Relaxed surfaces of GdNiGe3 (Cmmm)

Miller indices refer to the conventional cell with roughly a = 4.1 Å, b = 21.6 Å, c = 4.1 Å. A slab's termination, or an adsorbate's site, needn't be the most stable one. Unless it was free, the lattice is the bulk crystal's, which may come from another functional.

A (010) slab with Ge4 beyond the crystal's formula (2 Gd, 10 Ge and 2 Ni atoms), relaxed in r2SCAN:
14
Lattice="4.1038 0 0 0 4.0876 0 0 0 29.6652" pbc="T T F"
Ge 0 0 8.439
Ge 2.052 2.044 8.436
Ge 2.052 0 10.182
Gd 0 2.044 11.205
Ni 2.052 0 12.472
Ge 0 0 13.599
Ge 2.052 2.044 13.6
Ge 0 0 16.065
Ge 2.052 2.044 16.064
Ni 2.052 0 17.192
Gd 0 2.044 18.459
Ge 2.052 0 19.482
Ge 0 0 21.225
Ge 2.052 2.044 21.228

A (010) slab with Ge2 beyond the crystal's formula (4 Gd, 14 Ge and 4 Ni atoms), relaxed in r2SCAN:
22
Lattice="5.7922 0 0 -0.023 5.7922 0 0 0 28.6119" pbc="T T F"
Ge 1.33 1.335 8.586
Ge 2.816 2.827 10.09
Ge 5.619 2.815 10.096
Ge 2.793 5.63 10.096
Ge 5.603 5.625 10.08
Ni 4.218 1.325 11.295
Ni 1.308 4.223 11.295
Gd 1.322 1.327 12.47
Gd 4.204 4.22 12.577
Ge 4.213 1.326 13.583
Ge 1.309 4.218 13.583
Ge 5.654 2.771 15.036
Ge 2.748 5.665 15.036
Gd 2.759 2.77 16.042
Gd 5.639 5.662 16.149
Ni 5.654 2.766 17.324
Ni 2.744 5.665 17.324
Ge 1.359 1.364 18.539
Ge 4.169 1.36 18.522
Ge 1.343 4.175 18.522
Ge 4.145 4.162 18.529
Ge 5.632 5.655 20.033

A (010) slab with Ge4 beyond the crystal's formula (4 Gd, 16 Ge and 4 Ni atoms, net moment 0.2 μB), relaxed in r2SCAN:
24
Lattice="5.7922 0 0 -0.023 5.7922 0 0 0 28.6164" pbc="T T F"
Ge 2.786 2.77 8.306
Ge 5.661 5.659 8.306
Ge 1.325 1.331 10.023
Ge 4.227 1.324 10.029
Ge 1.319 4.22 10.023
Ge 4.21 4.227 10.031
Ni 5.665 2.777 11.275
Ni 2.752 5.676 11.274
Gd 2.766 2.778 12.472
Gd 5.654 5.673 12.473
Ge 5.659 2.788 13.573
Ge 2.759 5.663 13.572
Ge 4.222 1.328 15.018
Ge 1.314 4.225 15.037
Gd 1.326 1.328 16.061
Gd 4.209 4.223 16.066
Ni 4.218 1.33 17.307
Ni 1.316 4.231 17.352
Ge 2.676 2.71 18.531
Ge 5.743 2.722 18.507
Ge 2.688 5.721 18.52
Ge 5.731 5.734 18.528
Ge 4.224 2.881 20.512
Ge 4.213 5.591 20.53

A (010) slab with Gd2Ge6 beyond the crystal's formula (8 Gd, 24 Ge and 6 Ni atoms), relaxed in r2SCAN:
38
Lattice="5.7922 0 0 -0.023 5.7922 0 0 0 34.4642" pbc="T T F"
Ge 5.657 0.134 7.636
Ge 3.019 2.762 7.636
Ge 3.125 0.229 7.957
Ge 5.552 2.667 7.957
Ni 1.431 4.344 8.563
Gd 1.442 1.448 10.144
Gd 4.327 4.344 10.144
Ge 4.338 1.448 10.969
Ge 1.431 4.344 11.042
Ge 2.898 0.002 12.56
Ge 5.779 2.894 12.56
Gd 5.791 0.001 13.573
Gd 2.886 2.895 13.573
Ni -0.006 2.902 14.873
Ni 2.867 5.787 14.873
Ge 1.442 1.448 15.995
Ge 4.338 1.448 15.984
Ge 1.431 4.344 16.006
Ge 4.327 4.344 15.995
Ge 1.442 1.448 18.464
Ge 4.338 1.448 18.453
Ge 1.431 4.344 18.475
Ge 4.327 4.344 18.464
Ni 2.902 0.006 19.586
Ni 5.775 2.89 19.586
Gd 2.884 2.897 20.886
Gd -0.022 5.791 20.886
Ge -0.01 2.898 21.899
Ge 2.872 5.791 21.899
Ge 4.338 1.448 23.417
Ge 1.431 4.344 23.489
Gd 1.442 1.448 24.316
Gd 4.327 4.344 24.316
Ni 4.338 1.448 25.895
Ge 0.216 3.125 26.504
Ge 2.645 5.564 26.504
Ge 2.75 3.031 26.822
Ge 0.112 5.658 26.822

A (010) slab with Gd4Ge12 beyond the crystal's formula (8 Gd, 24 Ge and 4 Ni atoms), relaxed in r2SCAN:
36
Lattice="4.1038 0 0 0 8.1751 0 0 0 34.4642" pbc="T T F"
Ge 0 4.807 7.395
Ge 0 7.456 7.395
Ge 2.052 0.093 8.637
Ge 2.052 3.995 8.637
Gd 0 2.044 9.942
Gd 0 6.131 10.219
Ge 2.052 4.115 11.144
Ge 2.052 8.147 11.144
Ge 2.052 2.044 12.539
Ge 2.052 6.131 12.634
Gd 0 0.008 13.586
Gd 0 4.08 13.586
Ni 2.052 2.044 14.852
Ni 2.052 6.131 14.907
Ge 2.052 0.009 16
Ge 0 2.044 15.996
Ge 2.052 4.078 16
Ge 0 6.131 16.006
Ge 2.052 0.009 18.464
Ge 0 2.044 18.468
Ge 2.052 4.078 18.464
Ge 0 6.131 18.458
Ni 2.052 2.044 19.612
Ni 2.052 6.131 19.558
Gd 0 0.008 20.878
Gd 0 4.08 20.878
Ge 2.052 6.131 21.83
Ge 2.052 2.044 21.925
Ge 2.052 4.115 23.321
Ge 2.052 8.147 23.321
Gd 0 6.131 24.245
Gd 0 2.044 24.522
Ge 2.052 0.094 25.828
Ge 2.052 3.994 25.828
Ge 0 4.807 27.069
Ge 0 7.456 27.069

A (010) slab with Gd2Ge4 beyond the crystal's formula (4 Gd, 10 Ge and 2 Ni atoms), relaxed in r2SCAN:
16
Lattice="4.1038 0 0 0 4.0876 0 0 0 32.202" pbc="T T F"
Ge 2.052 0 7.614
Gd 0 2.044 8.814
Ge 2.052 0 10.017
Ge 2.052 2.044 11.444
Gd 0 0 12.486
Ni 2.052 2.044 13.739
Ge 2.052 0 14.871
Ge 0 2.044 14.875
Ge 2.052 0 17.335
Ge 0 2.044 17.331
Ni 2.052 2.044 18.466
Gd 0 0 19.72
Ge 2.052 2.044 20.761
Ge 2.052 0 22.188
Gd 0 2.044 23.391
Ge 2.052 0 24.59

A (010) slab with Gd4Ge10 beyond the crystal's formula (8 Gd, 22 Ge and 4 Ni atoms), relaxed in r2SCAN:
34
Lattice="4.1038 0 0 0 8.1751 0 0 0 34.4642" pbc="T T F"
Ge 0 0.355 7.088
Ge 2.052 1.898 7.835
Ge 2.052 7.664 8.715
Gd 0 1.816 10.126
Gd 0 6.01 10.213
Ge 2.052 3.963 10.892
Ge 2.052 8.046 11.217
Ge 2.052 1.995 12.561
Ge 2.052 5.951 12.58
Gd 0 3.977 13.587
Gd 0 8.064 13.616
Ni 2.052 1.919 14.868
Ni 2.052 6.003 14.885
Ge 0 1.964 15.997
Ge 2.052 3.965 16.003
Ge 0 6.04 16.004
Ge 2.052 8.059 16.001
Ge 0 1.955 18.467
Ge 2.052 3.967 18.461
Ge 0 6.033 18.46
Ge 2.052 8.061 18.463
Ni 2.052 1.923 19.596
Ni 2.052 6.008 19.579
Gd 0 8.058 20.848
Gd 0 3.971 20.876
Ge 2.052 1.991 21.904
Ge 2.052 5.947 21.884
Ge 2.052 8.041 23.247
Ge 2.052 3.958 23.573
Gd 0 6.006 24.25
Gd 0 1.812 24.339
Ge 2.052 7.662 25.748
Ge 2.052 1.896 26.632
Ge 0 0.352 27.375

A (010) slab with Gd4Ge8 beyond the crystal's formula (8 Gd, 20 Ge and 4 Ni atoms), relaxed in r2SCAN:
32
Lattice="4.1038 0 0 0 8.1751 0 0 0 34.4642" pbc="T T F"
Ge 0 0.517 7.539
Ge 2.052 7.764 8.644
Gd 0 1.954 10.214
Gd 0 6.198 10.183
Ge 2.052 4.069 10.917
Ge 2.052 0.028 11.175
Ge 2.052 2.118 12.593
Ge 2.052 6.09 12.561
Gd 0 0.007 13.592
Gd 0 4.102 13.583
Ni 2.052 2.042 14.889
Ni 2.052 6.119 14.865
Ge 0 2.076 16.004
Ge 2.052 4.09 16.005
Ge 0 6.16 15.993
Ge 2.052 8.17 15.997
Ge 2.052 0.005 18.466
Ge 0 2.013 18.47
Ge 2.052 4.084 18.458
Ge 0 6.099 18.459
Ni 2.052 2.056 19.598
Ni 2.052 6.132 19.573
Gd 0 4.072 20.88
Gd 0 8.168 20.87
Ge 2.052 2.084 21.902
Ge 2.052 6.057 21.869
Ge 2.052 8.147 23.29
Ge 2.052 4.106 23.544
Gd 0 1.976 24.281
Gd 0 6.221 24.25
Ge 2.052 0.419 25.826
Ge 0 7.659 26.923
